Relaxed point defects in Zn3Mg2S4Te (P21)

Each is one defect in a periodic cell, named by the atoms that it adds and removes. Nearby atoms may have rearranged, and its site needn't be the most stable one. Unless it was free, the lattice is the bulk crystal's, which may come from another functional.

Mg in place of one S atom (Mg13S23Te6Zn18, charge +3, atomic moments summing to 0.3 μB), loosely relaxed in r2SCAN:
60
Lattice="-6.9535 -6.4756 0.0064 -3.4706 6.4756 -9.9889 3.4829 -6.4756 -9.9953" pbc="T T T"
Zn -1.524 0.104 -17.958
Te -5.953 -7.208 -17.822
Mg -6.029 -3.541 -17.755
S -4.653 -4.07 -15.864
Mg -2.41 -3.087 -15.869
S -2.416 -0.649 -15.947
Zn -4.507 -6.404 -15.733
Mg -1.035 -6.334 -14.052
Zn -5.844 -3.13 -14.098
Zn 1.153 -3.104 -14.058
Mg -1.039 0.096 -14.061
S -5.715 -7.252 -13.962
S -8.053 -3.908 -14.038
S -1.043 -3.888 -13.988
S -5.76 -0.779 -14.015
Zn -2.2 -9.443 -12.13
Zn -2.035 3.251 -12.089
S -2.139 -7.187 -12.025
Te -4.519 -3.879 -11.953
Zn -1.951 -3.116 -11.987
S -9.054 -0.768 -12.015
S -2.045 -0.767 -12.007
Mg -4.44 -0.597 -11.963
Te -4.584 2.375 -11.956
Te -4.533 -10.431 -11.859
Mg -4.551 -6.697 -11.903
Mg -7.281 1.194 -11.423
Zn -1.078 -6.358 -10.126
Zn -1.064 0.092 -10.102
S -1.079 -4.019 -10.033
S -8.071 -3.889 -10.013
S -5.959 -0.694 -9.966
S 1.085 -7.253 -9.939
S -5.867 -7.213 -9.902
Zn -8.193 -1.299 -9.912
Zn -5.801 -3.21 -9.811
Zn 1.033 -3.073 -9.792
Zn -5.631 3.447 -9.823
Te -2.375 -7.288 -8.041
Zn -4.862 -6.38 -7.987
S 2.062 -4.053 -7.951
Mg -2.411 -3.456 -8.048
Te -2.455 -0.65 -8.03
Zn -4.975 0.107 -7.954
S -4.795 -4.032 -7.916
S -4.915 2.443 -7.924
Mg -2.474 2.854 -7.887
S -5.942 -7.21 -6.077
Mg 0.976 -3.183 -5.957
S -5.827 -0.73 -5.955
Zn -1.15 -6.376 -5.888
S -8.144 -4.049 -5.855
S -1.296 -4.047 -5.95
Mg -5.865 -3.191 -5.885
Zn -1.16 0.094 -5.849
Mg -4.595 -6.551 -4.244
Zn -2.355 -3.127 -4.122
S -2.259 -0.818 -4.007
S -4.528 -4.06 -3.849
Mg -1.08 -0.249 -1.951

Mg in place of one S atom (Mg13S23Te6Zn18, charge +1, atomic moments summing to 0.4 μB), relaxed in r2SCAN:
60
Lattice="-6.9535 -6.4756 0.0064 -3.4706 6.4756 -9.9889 3.4829 -6.4756 -9.9953" pbc="T T T"
Te -5.877 -7.165 -17.975
Zn -1.519 0.043 -18.016
Mg -6.013 -3.722 -17.92
S -2.307 -0.735 -15.961
S -4.655 -4.093 -15.936
Mg -2.366 -3.204 -15.949
Zn -4.511 -6.424 -15.783
Zn -5.76 -3.199 -14.093
Zn 1.136 -3.199 -14.112
S -5.705 -7.326 -14.007
Mg -1.045 -6.47 -13.952
S -1.066 -3.99 -13.994
S -7.998 -3.911 -14.008
S -5.637 -0.861 -14.019
Mg -1.014 0.086 -14.036
Te -4.51 -4.073 -11.978
Zn -2.048 -3.136 -12.041
S -2.096 -0.791 -12.027
Mg -4.478 -0.271 -11.95
Te -4.537 2.527 -11.982
Zn -2.034 3.273 -12.042
Te -4.515 -10.487 -11.935
S -2.088 -7.35 -11.876
Mg -4.494 -6.882 -11.916
Zn -1.774 -8.956 -10.132
Zn -1.024 -6.201 -10.141
S -8.02 -3.99 -10.06
S -1.087 -3.928 -10.053
Zn -7.928 -0.581 -10.065
Zn -1.054 0.094 -10.143
Zn -6.265 3.127 -10.019
S -5.857 -7.285 -9.911
S 1.015 -7.348 -9.924
Zn -5.787 -3.264 -9.854
S -5.725 -0.893 -9.904
Zn 1.102 -3.152 -9.834
S -4.962 2.434 -8.081
Mg -2.516 2.879 -8.076
Te -2.355 -7.23 -7.957
Zn -4.894 -6.41 -7.991
Mg -2.412 -3.504 -8.023
Te -2.391 -0.706 -8.015
S -4.794 -4.08 -7.938
S 2.027 -4.103 -7.93
Zn -4.898 0.112 -7.923
S -5.891 -7.209 -6.027
S -1.207 -4.076 -5.971
S -8.206 -4.043 -5.985
Mg -5.901 -3.204 -5.928
Mg 1.04 -3.173 -5.921
S -5.815 -0.736 -5.937
Zn -1.132 0.099 -5.864
Zn -1.009 -6.394 -5.82
Mg -4.42 -6.495 -4.253
Zn -2.345 -3.19 -4.156
S -4.504 -4.067 -4.1
S -2.239 -0.845 -4.042
S -5.565 -7.129 -2.068
Mg -1.139 -0.34 -1.923
Mg -5.201 -4.441 -1.825

Mg in place of one S atom (Mg13S23Te6Zn18, charge -1, atomic moments summing to 0.4 μB), relaxed in r2SCAN:
60
Lattice="-6.9535 -6.4756 0.0064 -3.4706 6.4756 -9.9889 3.4829 -6.4756 -9.9953" pbc="T T T"
Mg -5.589 -4.058 -18.305
Te -6.002 -7.487 -17.876
Zn -1.439 0.09 -17.939
S -4.693 -4.137 -15.961
Mg -2.407 -3.224 -16.032
S -2.421 -0.744 -15.974
Zn -4.624 -6.48 -15.865
Zn -5.855 -3.212 -14.163
Mg -1.065 -6.368 -14.087
Zn 1.196 -3.178 -14.066
S -5.767 -0.862 -14.06
Mg -1.074 0.029 -14.072
S -5.737 -7.308 -13.978
S -8.055 -3.99 -13.992
S -1.047 -3.905 -14.05
S -2.143 -7.107 -12.069
Zn -2.061 -3.123 -12.089
Te -4.348 -10.45 -11.956
Te -4.569 -3.97 -11.981
S -9.147 -0.925 -11.966
S -2.157 -0.794 -12.044
Mg -4.581 -0.384 -11.952
Te -4.618 2.427 -11.968
Zn -2.093 3.225 -11.982
Mg -4.527 -6.768 -11.932
Zn -1.111 -6.08 -10.269
Zn -1.068 0.016 -10.152
S -1.044 -3.826 -10.095
S -8.039 -4.114 -10.046
Zn -8.397 0.245 -10.013
S -5.85 -7.3 -9.919
S 1.013 -7.053 -9.931
Zn 1.217 -3.198 -9.876
S -5.896 -0.843 -9.9
Mg -6.469 1.963 -9.892
Zn -5.899 -3.18 -9.836
Zn -0.667 -8.701 -9.73
Te -2.376 -7.175 -8.079
S -4.641 -10.523 -7.98
Zn -4.905 -6.402 -7.988
S -4.824 -4.063 -7.952
Mg -2.4 -3.63 -8.045
Te -2.347 -0.818 -7.99
S -4.862 2.245 -7.997
Mg -2.464 2.689 -8.022
Zn -4.873 -0.082 -7.93
S -5.819 -7.206 -5.973
S -1.153 -4.068 -5.986
Mg 1.158 -3.196 -5.991
S -5.887 -0.786 -5.952
Zn -1.13 -6.413 -5.874
S -8.157 -4.132 -5.917
Mg -5.881 -3.235 -5.892
Zn -1.085 0.012 -5.831
Zn -2.346 -3.218 -4.157
Mg -4.583 -6.445 -3.962
S -4.546 -3.984 -3.987
S -2.28 -0.857 -4.036
Mg -1.1 -0.332 -1.949
Zn -5.157 -3.195 -1.775

Mg in place of one S atom (Mg13S23Te6Zn18, charge -3, atomic moments summing to 0.4 μB), loosely relaxed in r2SCAN:
60
Lattice="-6.9535 -6.4756 0.0064 -3.4706 6.4756 -9.9889 3.4829 -6.4756 -9.9953" pbc="T T T"
Mg -5.626 -3.871 -18.358
Te -5.973 -7.414 -17.983
Zn -1.414 0.161 -17.986
Mg -2.543 -3.189 -16.322
S -4.789 -4.118 -15.961
S -2.434 -0.71 -16.039
Zn -4.654 -6.455 -15.933
S -1.217 -3.843 -14.183
S -5.77 -7.31 -14.054
Mg -1.126 -6.302 -14.116
Zn -5.87 -3.229 -14.115
Zn 1.039 -3.209 -14.115
Mg -1.092 0.03 -14.116
S -8.081 -3.987 -13.984
S -5.753 -0.87 -14.018
S -2.136 -7.103 -12.13
Zn -2.104 -3.142 -12.134
S -2.142 -0.79 -12.064
Te -4.469 -10.351 -12.04
Mg -4.502 -6.889 -11.992
Te -4.588 -4.036 -11.973
S -9.217 -0.89 -12.02
Zn -2.154 3.25 -11.987
Mg -4.546 -0.308 -11.946
Te -4.631 2.479 -11.876
Zn -1.112 -6.165 -10.346
Zn -1.055 0.02 -10.156
Zn -8.615 0.593 -10.214
S -8.019 -4.106 -10.073
S -1.089 -3.875 -10.141
S 1.044 -6.991 -9.963
S -5.835 -7.288 -9.935
Zn 1.155 -3.206 -9.902
S -5.708 -0.874 -9.873
Zn -5.862 -3.186 -9.841
Mg -6.334 1.74 -9.656
Zn -0.336 -8.849 -9.489
Te -2.372 -7.087 -8.077
S -4.729 -10.455 -7.959
Zn -4.904 -6.404 -7.982
Mg -2.384 -3.825 -8.028
Te -2.217 -0.956 -7.986
Mg -2.331 2.802 -8.017
S -4.852 -4.062 -7.927
Zn -4.706 -0.227 -7.866
S -4.601 2.086 -7.88
S -5.805 -7.196 -5.953
Mg 1.105 -3.177 -5.958
S -5.915 -0.81 -5.965
Zn -1.158 -6.4 -5.854
S -8.136 -4.131 -5.911
S -1.189 -4.056 -5.883
Mg -5.861 -3.254 -5.826
Zn -1.081 0.014 -5.835
Zn -2.417 -3.197 -4.054
S -2.33 -0.817 -4.061
S -4.565 -4.004 -3.952
Mg -4.563 -6.417 -3.95
Mg -1.142 -0.206 -2.006
Zn -4.982 -3.53 -1.32

Mg in place of one Te atom (Mg13S24Te5Zn18, charge +2), relaxed in r2SCAN:
60
Lattice="-6.9535 -6.4756 0.0064 -3.4706 6.4756 -9.9889 3.4829 -6.4756 -9.9953" pbc="T T T"
Te -5.855 -7.244 -18.009
Zn -1.412 0.067 -17.98
Mg -2.402 -3.137 -15.963
S -2.363 -0.697 -15.978
Zn -4.577 -6.447 -15.869
S -4.674 -4.084 -15.915
Zn -5.996 -3.016 -14.413
Zn 1.115 -3.17 -14.197
Mg -1.066 -6.442 -14.068
Mg -1.066 0.063 -14.061
S -5.726 -7.272 -14.003
S -1.103 -3.959 -14.026
S -8.027 -3.946 -13.983
S -5.715 -0.804 -14.011
Te -4.571 -10.483 -11.978
S -2.159 -7.264 -12.023
Mg -4.568 -4.273 -12.006
Zn -1.741 -3.084 -12.021
S -9.081 -0.797 -12.017
S -2.142 -0.84 -12.03
Te -4.552 2.499 -11.972
Zn -2.068 3.357 -12.02
Mg -4.542 -7.652 -11.921
Mg -4.534 -0.285 -11.929
S -1.067 -10.534 -10.075
Zn -1.085 -6.464 -10.115
S -8.029 -4.073 -10.109
S -1.122 -4.088 -10.072
Zn -1.075 0.04 -10.139
Zn -8.026 0.078 -10.14
S -5.869 -7.298 -9.914
S 1.08 -7.293 -9.919
S -5.856 -0.826 -9.932
Zn 1.041 -3.205 -9.786
Zn -5.877 3.312 -9.831
Zn -6.065 -3.062 -9.575
Mg -2.399 -10.075 -8.059
Mg -2.426 2.9 -8.065
Te -2.378 -7.272 -7.984
Zn -4.863 -6.446 -7.969
S -4.79 -4.086 -8
S 2.139 -4.067 -7.952
Mg -2.398 -3.52 -8.03
Te -2.383 -0.746 -8.014
Zn -4.885 0.088 -7.981
S -4.826 2.417 -7.963
S -5.843 -7.178 -5.981
S -8.152 -4.057 -5.983
S -1.218 -4.057 -5.959
Mg -5.862 -3.175 -5.951
S -5.855 -0.715 -6.006
Zn -1.083 -6.384 -5.876
Mg 1.051 -3.16 -5.949
Zn -1.094 0.074 -5.867
Zn -2.362 -3.148 -4.14
Mg -4.556 -6.381 -4.049
S -4.564 -3.927 -4.014
S -2.257 -0.808 -4.044
Zn -5.472 -3.165 -2.013
Mg -1.075 -0.414 -1.946

Mg in place of one Te atom (Mg13S24Te5Zn18, charge +4), loosely relaxed in r2SCAN:
60
Lattice="-6.9535 -6.4756 0.0064 -3.4706 6.4756 -9.9889 3.4829 -6.4756 -9.9953" pbc="T T T"
Zn -1.356 0.121 -18.088
Te -5.823 -7.259 -17.981
S -2.46 -0.737 -16.195
S -4.657 -4.057 -15.982
Mg -2.38 -3.163 -16.042
Zn -4.584 -6.392 -15.837
Zn -6.004 -2.971 -14.575
Mg -1.158 -0.092 -14.381
Mg -1.007 -6.364 -14.078
S -1.057 -3.858 -14.056
Zn 1.186 -3.21 -14.135
S -5.671 -0.831 -14.005
S -7.886 -4.077 -13.86
S -5.743 -7.103 -13.845
Te -4.482 -10.429 -11.954
S -2.015 -7.246 -12.039
Mg -6.852 -5.634 -11.995
Zn -1.468 -2.976 -12.028
S -9.016 -0.78 -12.013
S -2.02 -0.736 -12.042
Te -4.521 2.508 -11.989
Zn -2.102 3.41 -11.995
Mg -4.338 -7.661 -11.894
Mg -4.497 -0.241 -11.937
S -7.89 -4.139 -10.18
S -1.012 -10.528 -10.08
Zn -1.005 -6.385 -10.144
S -1.076 -4.006 -10.078
Zn -7.994 0.09 -10.111
S 1.125 -7.27 -9.967
S -5.894 -7.157 -10.02
S -5.809 -0.812 -9.933
Zn 1.094 -3.174 -9.811
Zn -1.249 -0.106 -9.832
Zn -5.839 3.341 -9.842
Zn -6.073 -2.969 -9.398
Mg -2.359 -9.988 -8.117
Te -2.401 -7.183 -8.069
S -4.766 -10.488 -7.957
Zn -4.882 -6.393 -7.977
Mg -2.364 -3.592 -8.003
Zn -4.928 0.115 -7.955
S -4.76 2.416 -8.009
Mg -2.381 2.895 -8.041
S -4.782 -4.057 -7.945
Te -2.452 -0.808 -7.797
S -5.796 -7.196 -5.983
S -8.094 -4.009 -5.959
S -5.872 -0.655 -5.958
Zn -1.146 -6.372 -5.904
S -1.163 -4.058 -5.932
Mg 1.085 -3.175 -5.944
Mg -5.811 -3.112 -5.891
Zn -1.009 0.126 -5.775
Zn -2.319 -3.099 -4.158
Mg -4.501 -6.363 -4.057
S -4.492 -3.922 -4.017
S -2.216 -0.768 -4.019
Zn -5.331 -3.127 -2.026
Mg -1.009 -0.394 -1.954

Mg in place of one Te atom (Mg13S24Te5Zn18, charge -2), relaxed in r2SCAN:
60
Lattice="-6.9535 -6.4756 0.0064 -3.4706 6.4756 -9.9889 3.4829 -6.4756 -9.9953" pbc="T T T"
Te -5.809 -7.224 -17.932
Mg -5.766 -3.651 -17.948
Zn -1.374 0.039 -17.927
Mg -2.397 -3.166 -15.868
S -2.372 -0.683 -15.934
Zn -4.564 -6.301 -15.755
S -4.69 -3.984 -15.795
S -0.809 -3.933 -14.158
S -5.901 -0.445 -14.207
Zn 1.317 -3.047 -14.116
Mg -1.071 -6.369 -14.041
S -8.144 -3.922 -14.015
Mg -1.055 0.094 -13.956
S -5.647 -7.173 -13.856
Zn -6.039 -2.756 -13.781
Mg -4.454 -3.825 -12.293
Zn -2.039 -3.554 -12.166
S -2.185 -0.949 -12.071
Mg -4.656 -0.544 -12.072
Zn -2.042 -9.606 -11.97
S -2.152 -7.279 -12
S -9.088 -0.837 -11.993
Te -4.589 2.409 -11.994
Zn -2.094 3.265 -11.997
Te -4.506 -10.505 -11.947
Mg -4.549 -6.628 -11.626
Zn -5.82 -4.458 -10.261
Zn -1.244 -0.069 -10.185
S -1.059 -10.562 -10.063
Zn -1.041 -6.429 -10.142
S -8.167 -4.186 -10.052
S -0.99 -4.114 -10.064
Zn -7.918 0.014 -10.136
S -5.841 -0.897 -9.953
S 1.117 -7.316 -9.891
Zn -5.855 3.275 -9.866
S -5.969 -7.435 -9.774
Zn 1.134 -3.285 -9.779
Mg -2.431 -3.573 -8.158
Te -2.37 -7.309 -8.051
Zn -4.963 0.107 -8.094
S -4.802 -4.139 -8.044
Te -2.462 -0.785 -7.968
S -4.823 2.457 -7.952
Mg -2.404 2.917 -8.019
S -4.722 -10.57 -7.899
Zn -4.873 -6.456 -7.92
S -1.233 -3.974 -6.056
Mg -5.819 -3.095 -6.086
S -5.908 -7.177 -5.953
Zn -1.098 -6.308 -5.981
S -8.068 -4.024 -5.98
Mg 1.058 -3.157 -5.965
S -5.854 -0.64 -6
Zn -1.151 0.101 -5.88
Zn -2.358 -3.185 -4.137
Mg -4.709 -6.255 -4.037
S -4.626 -3.812 -4.046
S -2.263 -0.816 -4.026
Mg -1.064 -0.369 -1.932

Mg in place of one Te atom (Mg13S24Te5Zn18, charge -4), relaxed in r2SCAN:
60
Lattice="-6.9535 -6.4756 0.0064 -3.4706 6.4756 -9.9889 3.4829 -6.4756 -9.9953" pbc="T T T"
Te -5.842 -7.246 -17.994
Mg -5.844 -3.555 -18.003
Zn -1.39 0.039 -17.928
S -4.704 -4.066 -15.969
S -2.369 -0.658 -15.927
Zn -4.568 -6.366 -15.813
Mg -2.47 -3.137 -15.808
Zn 1.155 -3.252 -14.213
S -5.737 -7.421 -14.101
S -0.996 -3.99 -14.07
S -8.205 -3.87 -14.068
Mg -1.109 -6.397 -14.011
S -5.715 -0.635 -14.05
Mg -0.986 0.184 -13.995
Zn -5.815 -3.186 -13.774
Zn -2.315 -3.147 -12.129
Te -4.557 -10.562 -11.979
S -2.048 -7.446 -12.023
Mg -4.529 -4.273 -11.952
Mg -4.504 -1.451 -11.962
S -9.071 -0.779 -12.017
S -2.041 -0.665 -12.027
Te -4.569 2.518 -11.962
Zn -2.054 3.311 -11.996
Mg -4.546 -6.937 -11.932
Zn -1.123 -6.404 -10.16
Zn -0.974 0.183 -10.21
S -1.062 -4.094 -10.113
Zn -5.675 -3.131 -10.063
Zn -7.993 0.081 -10.13
S -1.094 -10.52 -10.035
S -8.042 -3.97 -10.024
S 1.066 -7.272 -9.879
S -5.861 -0.639 -9.879
S -5.882 -7.425 -9.826
Zn 1.042 -3.272 -9.79
Zn -5.871 3.312 -9.848
Mg -2.491 -3.507 -8.226
Te -2.416 -0.701 -8.079
Mg -2.428 2.901 -8.066
Te -2.373 -7.238 -7.996
Zn -4.883 -6.379 -8.001
Zn -4.93 0.18 -7.979
S -4.819 -4.074 -7.883
S 2.192 -4.095 -7.937
S -4.849 2.525 -7.89
S -1.286 -3.953 -6.083
S -5.863 -7.176 -5.99
S -8.096 -4.087 -6.023
Mg 1.008 -3.148 -6.008
S -5.843 -0.7 -5.974
Mg -5.849 -3.153 -5.945
Zn -1.121 0.051 -5.934
Zn -1.109 -6.292 -5.848
Mg -4.517 -6.417 -4.067
Zn -2.352 -3.184 -4.12
S -2.283 -0.81 -4.091
S -4.582 -3.961 -4.023
Zn -5.52 -3.27 -2.009
Mg -1.086 -0.525 -1.954

Mg in place of one Te atom (Mg13S24Te5Zn18, charge +3, atomic moments summing to 0.3 μB), relaxed in r2SCAN:
60
Lattice="-6.9535 -6.4756 0.0064 -3.4706 6.4756 -9.9889 3.4829 -6.4756 -9.9953" pbc="T T T"
Te -5.93 -7.256 -18.081
Mg -5.88 -3.611 -18.025
Zn -1.493 0.099 -17.974
Zn -4.652 -6.563 -16.005
Mg -2.359 -3.068 -15.997
S -2.36 -0.658 -15.939
S -4.622 -4.117 -15.777
Zn -6.041 -2.979 -14.359
Mg -0.869 -6.528 -14.097
Zn 1.157 -3.155 -14.134
S -5.669 -7.195 -13.953
S -1.158 -4.011 -14.012
S -8.043 -3.927 -13.95
S -5.708 -0.789 -13.983
Mg -1.072 0.098 -14.002
Mg -3.627 -5.158 -13.568
S -2.25 -7.13 -12.099
Zn -2.064 -9.607 -12.028
Zn -1.874 -3.121 -11.983
S -2.145 -0.861 -11.998
S -9.062 -0.772 -12.003
Zn -2.074 3.385 -11.988
Te -4.615 -10.443 -11.917
Mg -4.531 -0.298 -11.89
Te -4.548 2.481 -11.943
Mg -4.624 -7.617 -11.759
Zn -8.012 0.119 -10.152
S -1.111 -10.488 -10.084
Zn -1.14 -6.418 -10.109
S -8.041 -4.077 -10.099
Zn -1.124 0.041 -10.09
S -1.171 -4.068 -10.043
S 1.025 -7.266 -9.923
S -5.872 -0.827 -9.888
Zn -5.914 3.341 -9.852
S -5.942 -7.307 -9.798
Zn 0.97 -3.184 -9.698
Zn -6.144 -3.043 -9.47
Mg -2.45 2.859 -8.075
Te -2.389 -7.29 -7.979
S -4.817 -4.066 -7.965
Mg -2.437 -3.484 -8.007
Zn -4.909 0.115 -7.953
S -4.862 2.44 -7.98
Zn -4.869 -6.421 -7.922
S 2.132 -4.055 -7.91
Te -2.418 -0.712 -7.946
S -1.23 -4.054 -5.961
S -8.178 -4.008 -5.961
S -5.83 -7.153 -5.941
Zn -1.101 -6.373 -5.866
Mg -5.87 -3.158 -5.922
Mg 1.032 -3.137 -5.911
S -5.878 -0.665 -5.935
Zn -1.059 0.116 -5.856
Zn -2.325 -3.175 -4.115
Mg -4.543 -6.338 -4.026
S -4.562 -3.869 -3.989
S -2.127 -0.832 -4.009
Mg -1.037 -0.388 -1.881

Mg in place of one Te atom (Mg13S24Te5Zn18, charge +1, atomic moments summing to 0.4 μB), loosely relaxed in r2SCAN:
60
Lattice="-6.9535 -6.4756 0.0064 -3.4706 6.4756 -9.9889 3.4829 -6.4756 -9.9953" pbc="T T T"
Te -5.858 -7.227 -17.993
Mg -5.861 -3.606 -18.041
Zn -1.41 0.079 -17.973
S -2.359 -0.692 -15.968
Zn -4.568 -6.432 -15.857
S -4.669 -4.066 -15.896
Mg -2.377 -3.145 -15.939
Zn -6.016 -3.011 -14.404
Zn 1.174 -3.159 -14.185
Mg -1.055 -6.403 -14.06
S -1.003 -3.944 -14.076
S -5.704 -7.255 -13.988
S -8.04 -3.951 -13.973
S -5.716 -0.801 -13.993
Mg -1.067 0.045 -14.021
Zn -2.043 -3.218 -12.122
S -2.134 -7.265 -12.007
S -2.138 -0.86 -12.019
S -9.082 -0.809 -12.005
Te -4.568 2.491 -11.99
Zn -2.07 3.33 -11.983
Te -4.548 -10.462 -11.949
Mg -4.53 -7.618 -11.898
Mg -4.513 -4.15 -11.926
Mg -4.518 -0.297 -11.887
S -1.061 -10.543 -10.072
Zn -1.073 -6.405 -10.098
S -1.116 -4.061 -10.102
Zn -1.099 0.043 -10.141
Zn -7.996 0.054 -10.131
S -8.127 -4.084 -10.048
S -5.876 -7.293 -9.904
S 1.085 -7.287 -9.913
Zn -5.977 -3.225 -9.894
S -5.859 -0.86 -9.913
Zn 1.01 -3.188 -9.774
Zn -5.873 3.313 -9.838
Mg -2.406 -3.551 -8.065
Te -2.392 -7.271 -7.991
Zn -4.88 -6.404 -7.968
S -4.799 -4.073 -8.032
Te -2.391 -0.771 -8
Zn -4.894 0.07 -7.986
S -4.837 2.415 -7.965
Mg -2.437 2.918 -8.021
S 2.143 -4.056 -7.945
S -5.833 -7.184 -5.97
S -8.113 -4.053 -5.979
S -1.225 -4.068 -5.971
Mg -5.835 -3.163 -6.004
S -5.851 -0.702 -5.986
Zn -1.093 -6.4 -5.876
Mg 1.044 -3.166 -5.942
Zn -1.087 0.077 -5.879
Zn -2.369 -3.144 -4.157
Mg -4.557 -6.379 -4.035
S -4.57 -3.922 -4.029
S -2.248 -0.802 -4.045
Zn -5.465 -3.163 -2.013
Mg -1.071 -0.398 -1.943

Mg in place of one Te atom (Mg13S24Te5Zn18, charge -1, atomic moments summing to 0.5 μB), relaxed in r2SCAN:
60
Lattice="-6.9535 -6.4756 0.0064 -3.4706 6.4756 -9.9889 3.4829 -6.4756 -9.9953" pbc="T T T"
Mg -5.838 -3.642 -18.096
Te -5.811 -7.226 -17.999
Zn -1.381 0.035 -17.962
S -4.675 -4.033 -15.999
S -2.353 -0.69 -15.956
Mg -2.387 -3.159 -15.941
Zn -4.566 -6.367 -15.816
Zn -5.826 -3.033 -14.16
S -0.959 -3.898 -14.087
Zn 1.214 -3.093 -14.114
S -5.767 -0.674 -14.086
Mg -1.103 -6.351 -14.045
S -8.046 -3.902 -14.024
Mg -1.015 0.129 -14.038
S -5.664 -7.204 -13.915
Mg -4.515 -3.859 -12.16
Zn -2.109 -3.149 -12.149
S -2.093 -0.769 -12.051
Zn -2.08 -9.582 -12.018
S -2.248 -7.224 -12.021
S -9.079 -0.816 -11.984
Mg -4.527 -0.309 -11.976
Te -4.528 2.511 -12.006
Zn -1.984 3.303 -11.994
Te -4.558 -10.474 -11.93
Mg -4.691 -6.814 -11.639
Zn -1.116 -6.402 -10.156
Zn -7.869 0.033 -10.17
S -1.05 -10.537 -10.137
Zn -5.727 -4.638 -10.098
S -1.12 -4.071 -10.121
Zn -1.219 -0.007 -10.078
S -8.063 -4.141 -10.038
S -5.798 -0.91 -9.998
S 1.061 -7.275 -9.914
Zn -5.864 3.32 -9.87
Zn 1.023 -3.313 -9.769
S -6.003 -7.448 -9.678
Mg -2.44 -3.588 -8.113
Zn -4.962 0.082 -8.103
Te -2.357 -7.31 -8.01
S -4.81 2.44 -7.994
Mg -2.392 2.925 -8.048
S -4.801 -4.184 -7.949
S 2.173 -4.099 -7.924
Te -2.467 -0.795 -7.931
Zn -4.842 -6.51 -7.82
S -8.13 -4.024 -5.961
S -1.238 -4.016 -6.011
Mg -5.862 -3.124 -6.026
S -5.851 -0.664 -6.011
S -5.899 -7.199 -5.875
Zn -1.089 -6.346 -5.899
Mg 1.051 -3.174 -5.942
Zn -1.14 0.107 -5.844
Zn -2.375 -3.141 -4.15
Mg -4.583 -6.332 -4.002
S -4.606 -3.866 -4.03
S -2.299 -0.785 -4.012
Mg -1.064 -0.344 -1.931

Mg in place of one Te atom (Mg13S24Te5Zn18, charge -3, atomic moments summing to 0.4 μB), relaxed in r2SCAN:
60
Lattice="-6.9535 -6.4756 0.0064 -3.4706 6.4756 -9.9889 3.4829 -6.4756 -9.9953" pbc="T T T"
Te -5.877 -7.22 -17.981
Mg -5.827 -3.607 -17.927
Zn -1.415 0.083 -17.925
Mg -2.278 -3.132 -16.1
S -4.523 -4.108 -15.92
S -2.386 -0.681 -15.932
Zn -4.559 -6.464 -15.826
S -1.172 -4.002 -14.105
Zn 1.042 -3.159 -14.112
S -5.738 -7.318 -13.987
Mg -1.107 -6.452 -14.021
S -8.209 -3.933 -13.969
S -5.826 -0.692 -14.026
Mg -1.055 0.099 -13.976
Mg -3.729 -4.143 -13.532
Zn -6.177 -3.043 -13.179
Te -4.617 -10.529 -11.966
Zn -2.123 -9.645 -11.977
S -2.161 -7.324 -11.972
S -9.136 -0.829 -11.979
S -2.068 -0.736 -11.957
Te -4.638 2.359 -11.982
Mg -4.577 -0.928 -11.874
Zn -2.17 3.235 -11.882
Mg -4.586 -6.467 -11.843
Zn -4.855 -3.85 -11.326
Zn -2.603 -3.013 -11.322
Zn -1.109 -6.431 -10.095
S -7.976 -4.007 -10.056
Zn -7.977 0.072 -10.136
Zn -1.045 0.197 -10.116
S -1.14 -10.516 -10.032
S -5.86 -7.317 -9.851
S 1.07 -7.307 -9.871
S -1.019 -4.098 -9.923
Zn -5.894 3.267 -9.916
Zn 1.096 -3.152 -9.819
S -5.918 -0.782 -9.849
S -4.733 2.449 -8.059
Mg -2.319 2.911 -8.117
Te -2.388 -7.297 -7.963
S -4.802 -4.1 -7.978
Mg -2.477 -3.589 -8.003
Te -2.412 -0.771 -8.006
Zn -4.925 0.096 -8.035
Zn -4.899 -6.362 -7.931
S 2.177 -4.053 -7.926
Mg -5.865 -3.215 -6.04
S -5.838 -0.751 -5.986
S -5.911 -7.171 -5.939
S -8.194 -4.042 -5.938
S -1.234 -4.035 -5.937
Mg 1.038 -3.142 -5.941
Zn -1.168 0.093 -5.879
Zn -1.15 -6.382 -5.817
Zn -2.405 -3.198 -4.077
Mg -4.613 -6.367 -4.008
S -4.65 -3.907 -3.994
S -2.293 -0.829 -4.023
Mg -1.108 -0.388 -1.921
